Relaxed crystal structures

CuCoInO4 (P-1), relaxed in r2SCAN+U:
{"group": "P-1", "cell": {"a": 5.254, "b": 5.86, "c": 6.446, "alpha": 112.71, "beta": 113.91, "gamma": 90.83}, "sites": [["Cu", "2i", 0.124, 0.0379, 0.2522], ["Co", "2i", 0.4983, 0.7649, 0.997], ["In", "2i", 0.1974, 0.613, 0.3927], ["O", "2i", 0.1082, 0.723, 0.7212], ["O", "2i", 0.1215, 0.1995, 0.764], ["O", "2i", 0.3533, 0.8075, 0.2356], ["O", "2i", 0.384, 0.2813, 0.2779]]}

CuCoInO4 (Imma), relaxed in r2SCAN+U:
{"group": "Imma", "cell": {"a": 5.827, "b": 5.758, "c": 9.117}, "sites": [["Cu", "4a", 0, 0, 0], ["Co", "4d", 0.25, 0.25, 0.75], ["In", "4e", 0, 0.25, 0.3946], ["O", "8h", 0, -0.0297, 0.255], ["O", "8i", 0.2231, 0.25, -0.0373]]}

CuCoInO4 (P4122), relaxed in r2SCAN+U:
{"group": "P4_122", "cell": {"a": 6.178, "c": 7.915}, "sites": [["In", "4a", 0, 0.2683, 0], ["Co", "4b", 0.5, 0.2682, 0], ["Cu", "4c", 0.2576, 0.2576, 0.375], ["O", "8d", -0.046, 0.2733, 0.2688], ["O", "8d", 0.5201, 0.276, 0.2428]]}

CuCoInO4 (P-1), relaxed in r2SCAN+U:
{"group": "P-1", "cell": {"a": 3.033, "b": 5.293, "c": 5.52, "alpha": 101.59, "beta": 66.33, "gamma": 92}, "sites": [["Co", "1a", 0, 0, 0], ["In", "1e", 0.5, 0.5, 0], ["Cu", "1b", 0, 0, 0.5], ["O", "2i", 0.3512, 0.1726, 0.2068], ["O", "2i", 0.8631, 0.7472, 0.2191]]}

CuCoInO4 (P4122), relaxed in r2SCAN+U:
{"group": "P4_122", "cell": {"a": 6.096, "c": 8.553}, "sites": [["Cu", "4a", 0, 0.2344, 0], ["In", "4b", 0.5, 0.2342, 0], ["Co", "4c", 0.2492, 0.2492, 0.375], ["O", "8d", -0.0057, 0.2324, 0.2334], ["O", "8d", 0.5274, 0.235, 0.2523]]}

CuCoInO4 (Imma), relaxed in r2SCAN+U:
{"group": "Imma", "cell": {"a": 6.201, "b": 6.023, "c": 8.573}, "sites": [["Cu", "4a", 0, 0, 0], ["In", "4d", 0.25, 0.25, 0.75], ["Co", "4e", 0, 0.25, 0.3718], ["O", "8h", 0, -0.0081, 0.2327], ["O", "8i", 0.2258, 0.25, 0.002]]}

CuCoInO4 (P2/m), relaxed in r2SCAN+U:
{"group": "P2/m", "cell": {"a": 5.857, "b": 3.34, "c": 8.454, "beta": 103.47}, "sites": [["In", "1a", 0, 0, 0], ["In", "1e", 0.5, 0.5, 0], ["Cu", "2m", 0.2081, 0, 0.6408], ["Co", "2n", 0.7043, 0.5, 0.636], ["O", "2m", 0.2888, 0, 0.874], ["O", "2n", 0.7944, 0.5, 0.874], ["O", "2m", 0.1438, 0, 0.3975], ["O", "2n", 0.6098, 0.5, 0.3782]]}

CuCoInO4 (P21/c), relaxed in r2SCAN+U:
{"group": "P2_1/c", "cell": {"a": 8.459, "b": 6.744, "c": 5.791, "beta": 103.15}, "sites": [["In", "4e", -0.0077, 0.8755, 0.7481], ["Cu", "4e", 0.6409, 0.8745, 0.9668], ["Co", "4e", 0.6381, 0.3793, 0.9623], ["O", "4e", 0.8724, 0.8798, 0.0463], ["O", "4e", 0.8763, 0.3686, 0.0367], ["O", "4e", 0.4005, 0.8598, 0.8762], ["O", "4e", 0.3749, 0.388, 0.884]]}

CuCoInO4 (R3m), relaxed in r2SCAN+U:
{"group": "R3m", "cell": {"a": 3.36, "c": 24.652}, "sites": [["In", "3a", 0, 0, 0], ["Co", "3a", 0, 0, 0.2103], ["Cu", "3a", 0, 0, 0.7831], ["O", "3a", 0, 0, 0.2905], ["O", "3a", 0, 0, 0.7072], ["O", "3a", 0, 0, 0.1199], ["O", "3a", 0, 0, 0.8595]]}

CuCoInO4 (P1), relaxed in r2SCAN+U:
{"group": "P1", "cell": {"a": 5.79, "b": 5.815, "c": 8.465, "alpha": 83.52, "beta": 76.97, "gamma": 60.38}, "sites": [["Cu", "1a", 0, 0, 0], ["Cu", "1a", 0.0884, 0.6679, 0.7249], ["Cu", "1a", 0.3311, 0.337, 0.9998], ["Co", "1a", 0.4324, 0.9952, 0.7223], ["Co", "1a", 0.656, 0.6674, 0.0029], ["Co", "1a", 0.7619, 0.3282, 0.7168], ["In", "1a", 0.2132, 0.0017, 0.3541], ["In", "1a", 0.5458, 0.3349, 0.3565], ["In", "1a", 0.8786, 0.668, 0.3662], ["O", "1a", 0.0888, 0.0115, 0.7646], ["O", "1a", 0.1717, 0.669, 0.492], ["O", "1a", 0.2506, 0.3431, 0.2321], ["O", "1a", 0.3545, 0.9866, 0.9889], ["O", "1a", 0.417, 0.3159, 0.7633], ["O", "1a", 0.4979, 0.0089, 0.4853], ["O", "1a", 0.5891, 0.6684, 0.2396], ["O", "1a", 0.6766, 0.3482, 0.9807], ["O", "1a", 0.7307, 0.6766, 0.7392], ["O", "1a", 0.8418, 0.327, 0.4804], ["O", "1a", 0.9203, 0.9948, 0.2319], ["O", "1a", 0.9956, 0.6668, 0.9615]]}

CuCoInO4 (Amm2), relaxed in r2SCAN+U:
{"group": "Amm2", "cell": {"a": 16.287, "b": 3.449, "c": 5.74}, "sites": [["Cu", "2a", 0, 0, 0], ["Cu", "2b", 0.5, 0, 0.3321], ["Co", "4c", 0.1418, 0, 0.6555], ["In", "4c", 0.3279, 0, 0.9871], ["O", "2a", 0, 0, 0.6127], ["O", "2b", 0.5, 0, 0.9398], ["O", "4c", 0.1146, 0, 0.9931], ["O", "4c", 0.263, 0, 0.654], ["O", "4c", 0.3868, 0, 0.3249]]}

CuCoInO4 (Cm), relaxed in r2SCAN+U:
{"group": "Cm", "cell": {"a": 5.722, "b": 3.453, "c": 8.362, "beta": 102.6}, "sites": [["In", "2a", 0, 0, 0], ["Co", "2a", 0.2139, 0, 0.6293], ["Cu", "2a", 0.7728, 0, 0.349], ["O", "2a", 0.2928, 0, 0.8718], ["O", "2a", 0.7014, 0, 0.1212], ["O", "2a", 0.1683, 0, 0.3587], ["O", "2a", 0.856, 0, 0.5774]]}
